Relaxed crystal structures

Li4TeO5 (P-1), relaxed in r2SCAN:
{"group": "P-1", "cell": {"a": 5.156, "b": 7.742, "c": 5.097, "alpha": 101.96, "beta": 101.72, "gamma": 107.75}, "sites": [["Te", "2i", 0.2104, 0.212, 0.109], ["O", "2i", 0.5615, 0.3305, 0.0513], ["O", "2i", 0.1829, 0.4273, 0.3361], ["O", "2i", 0.3895, 0.153, 0.4243], ["O", "2i", 0.0098, 0.2492, 0.7816], ["O", "2i", 0.831, 0.0436, 0.1317], ["Li", "2i", 0.8036, 0.3189, 0.427], ["Li", "2i", 0.3863, 0.3961, 0.7042], ["Li", "2i", 0.605, 0.1125, 0.7721], ["Li", "1c", 0, 0.5, 0], ["Li", "1b", 0, 0, 0.5]]}

Li4TeO5 (I4/m), relaxed in r2SCAN:
{"group": "I4/m", "cell": {"a": 6.778, "c": 3.999}, "sites": [["Te", "2a", 0, 0, 0], ["O", "2b", 0, 0, 0.5], ["O", "8h", 0.2675, 0.0814, 0], ["Li", "8h", 0.188, 0.3851, 0]]}

Li7CuTe2O10 (P-1), relaxed in r2SCAN:
{"group": "P-1", "cell": {"a": 5.357, "b": 7.836, "c": 5.238, "alpha": 106.73, "beta": 100.39, "gamma": 105.7}, "sites": [["Te", "2i", 0.2112, 0.2068, 0.1275], ["O", "2i", 0.5355, 0.3202, 0.0536], ["O", "2i", 0.1783, 0.4167, 0.3825], ["O", "2i", 0.3911, 0.1458, 0.4193], ["O", "2i", 0.0132, 0.2517, 0.8175], ["O", "2i", 0.8492, 0.0494, 0.1489], ["Li", "2i", 0.7894, 0.3224, 0.397], ["Li", "2i", 0.3635, 0.3901, 0.7275], ["Li", "2i", 0.6148, 0.1237, 0.764], ["Cu", "1c", 0, 0.5, 0], ["Li", "1b", 0, 0, 0.5]]}

Ba3O2Te (I4/mmm), relaxed in r2SCAN:
{"group": "I4/mmm", "cell": {"a": 5.096, "c": 13.409}, "sites": [["Ba", "2a", 0, 0, 0], ["Ba", "4d", 0, 0.5, 0.25], ["Te", "2b", 0, 0, 0.5], ["O", "4e", 0, 0, 0.1916]]}

Na4TeO5 (P-1), relaxed in r2SCAN:
{"group": "P-1", "cell": {"a": 5.684, "b": 8.472, "c": 5.657, "alpha": 101.38, "beta": 102.55, "gamma": 108.96}, "sites": [["Te", "2i", 0.198, 0.2034, 0.1046], ["O", "2i", 0.5245, 0.3142, 0.057], ["O", "2i", 0.1776, 0.4022, 0.3118], ["O", "2i", 0.368, 0.154, 0.3966], ["O", "2i", 0.0169, 0.2397, 0.8052], ["O", "2i", 0.8442, 0.0378, 0.1138], ["Na", "2i", 0.8002, 0.3038, 0.4212], ["Na", "2i", 0.3984, 0.4011, 0.7039], ["Na", "2i", 0.5809, 0.0992, 0.7866], ["Na", "1c", 0, 0.5, 0], ["Na", "1b", 0, 0, 0.5]]}

Na7CuTe2O10 (P-1), relaxed in r2SCAN:
{"group": "P-1", "cell": {"a": 5.841, "b": 8.231, "c": 5.728, "alpha": 103.89, "beta": 103.25, "gamma": 105.5}, "sites": [["Te", "2i", 0.1898, 0.2044, 0.1238], ["O", "2i", 0.4926, 0.3048, 0.068], ["O", "2i", 0.1645, 0.405, 0.3433], ["O", "2i", 0.3573, 0.1461, 0.4048], ["O", "2i", 0.0082, 0.2634, 0.8391], ["O", "2i", 0.8532, 0.0398, 0.1189], ["Na", "2i", 0.7865, 0.3101, 0.426], ["Na", "2i", 0.3833, 0.3986, 0.7238], ["Na", "2i", 0.5895, 0.1104, 0.7946], ["Cu", "1c", 0, 0.5, 0], ["Na", "1b", 0, 0, 0.5]]}
